Relaxed structures from a DFT study of one Cu atom on free-standing monolayer 1H-WS2 with one W vacancy

They can include metastable forms and reference structures, such as a clean host or a free molecule. Learned potentials proposed many of the starting structures, and made any amorphous part.

A slab (CuS54W26, net moment 1 μB), relaxed in r2SCAN+rVV10:
81
Lattice="14.2655 8.2362 0 -14.2655 8.2362 0 0 0 17" pbc="T T F"
S -3.183 1.837 6.751
S -0.005 1.97 6.754
S -7.927 4.576 6.838
S -4.762 4.595 6.798
S 1.591 4.625 6.816
S 4.73 4.551 6.839
S 7.889 4.556 6.822
S -1.598 4.651 6.782
S -6.343 7.326 6.834
S 3.157 7.336 6.833
S 6.308 7.304 6.816
S 9.438 7.293 6.782
S 12.556 7.254 6.754
S -3.172 7.356 6.816
S -0.002 7.361 6.822
S -7.956 10.059 6.85
S -4.775 10.07 6.833
S -1.577 10.099 6.839
S 1.576 10.096 6.85
S 4.748 10.065 6.834
S 7.904 10.061 6.798
S -3.21 12.78 6.817
S -9.507 7.307 6.9
S -11.14 10.004 6.901
S 3.183 12.814 6.9
S 0.031 12.881 6.901
S -12.691 7.326 7.051
W -4.757 2.746 8.339
W -1.6 2.793 8.294
W 11.046 8.224 8.295
W 4.729 2.735 8.422
W 1.527 2.798 8.365
W -9.471 5.467 8.447
W -6.329 5.486 8.389
W -3.178 5.517 8.367
W -0.007 5.524 8.371
W 3.165 5.506 8.398
W 6.317 5.481 8.391
W 9.477 5.479 8.371
W -7.903 8.236 8.422
W -4.755 8.242 8.392
W 4.749 8.232 8.393
W 7.898 8.228 8.367
W -1.589 8.26 8.391
W 1.577 8.256 8.401
W -6.362 10.978 8.401
W -3.187 10.977 8.398
W -0.005 11.008 8.422
W 3.181 10.961 8.422
W 6.349 10.973 8.389
W -1.66 13.75 8.366
W -11.053 8.171 8.525
W 1.661 13.721 8.526
Cu -13.976 8.068 8.923
S -3.155 1.821 9.861
S -0.025 1.864 9.891
S -4.738 4.56 9.929
S -1.597 4.585 9.913
S 1.566 4.612 9.947
S 9.496 7.326 9.913
S 12.638 7.325 9.892
S 7.947 10.058 9.929
S -3.212 12.809 9.948
S 3.119 1.846 9.985
S -7.874 4.545 9.976
S 4.738 4.578 9.968
S 7.906 4.578 9.954
S -9.403 7.291 10.024
S -6.309 7.309 9.966
S -3.168 7.328 9.95
S -0.012 7.335 9.954
S 3.162 7.332 9.962
S 6.334 7.314 9.95
S 4.78 10.044 9.966
S -7.935 10.071 9.981
S -4.77 10.067 9.962
S -1.597 10.079 9.968
S 1.575 10.071 9.981
S 3.249 12.733 10.024
S -0.04 12.847 9.985
S -12.394 7.155 10.249

A slab (CuS54W26, net moment 1 μB), relaxed in r2SCAN+rVV10:
81
Lattice="14.2655 8.2362 0 -14.2655 8.2362 0 0 0 17" pbc="T T F"
S 12.544 7.25 6.8
S -3.157 1.856 6.931
S -4.753 4.582 6.949
S 7.888 4.556 6.938
S -3.174 7.328 6.946
S 6.32 7.305 6.944
S 9.449 7.306 6.9
S -4.781 10.057 6.941
S -1.593 10.063 6.928
S 1.594 10.063 6.943
S 4.763 10.057 6.948
S 7.92 10.062 6.936
S -3.221 12.768 6.893
S 0.026 12.812 6.912
S -7.915 4.572 6.959
S -1.579 4.603 6.966
S 1.581 4.588 6.988
S 4.734 4.551 6.976
S -9.498 7.312 6.986
S -6.343 7.319 6.96
S 0.002 7.328 6.956
S 3.168 7.317 6.96
S -7.958 10.061 6.975
S 3.209 12.795 6.957
S -0.008 1.816 7.097
S 3.115 1.799 7.059
S 1.574 15.551 7.103
W 11.074 8.216 8.414
W -1.618 13.725 8.399
W -9.485 5.476 8.54
W -6.331 5.486 8.521
W -3.175 5.509 8.519
W 0 5.519 8.542
W 3.173 5.503 8.54
W 6.328 5.482 8.519
W 9.489 5.479 8.472
W -7.912 8.233 8.539
W -4.757 8.24 8.514
W -1.59 8.249 8.508
W 1.585 8.247 8.517
W 4.757 8.232 8.516
W 7.909 8.228 8.496
W -6.354 10.976 8.517
W -3.185 10.973 8.489
W -0.008 10.985 8.486
W 3.183 10.967 8.516
W 6.349 10.971 8.513
W 9.508 10.974 8.5
W 1.625 13.663 8.527
W 4.741 2.738 8.563
W -1.623 2.805 8.553
W 1.55 2.825 8.611
W -11.04 8.167 8.609
Cu 0.367 0.213 8.775
S -1.491 15.608 9.878
S 9.524 7.313 10.027
S 11.086 10.029 10.047
S -3.166 12.829 10.02
S -0.036 12.832 10.023
S 3.159 1.823 10.141
S -4.75 4.564 10.077
S -1.605 4.629 10.109
S 4.758 4.583 10.106
S 7.93 4.578 10.069
S 1.591 4.662 10.136
S -9.432 7.284 10.134
S -6.318 7.314 10.09
S -3.171 7.34 10.079
S 3.172 7.344 10.089
S 6.344 7.316 10.077
S -0.008 7.358 10.087
S -7.917 10.066 10.105
S -4.755 10.074 10.073
S -1.592 10.084 10.06
S 1.572 10.08 10.07
S 4.767 10.056 10.08
S 7.932 10.051 10.069
S 3.2 12.773 10.102
S 6.366 12.789 10.09
S -0.013 2.002 10.201
S 1.724 15.468 10.194
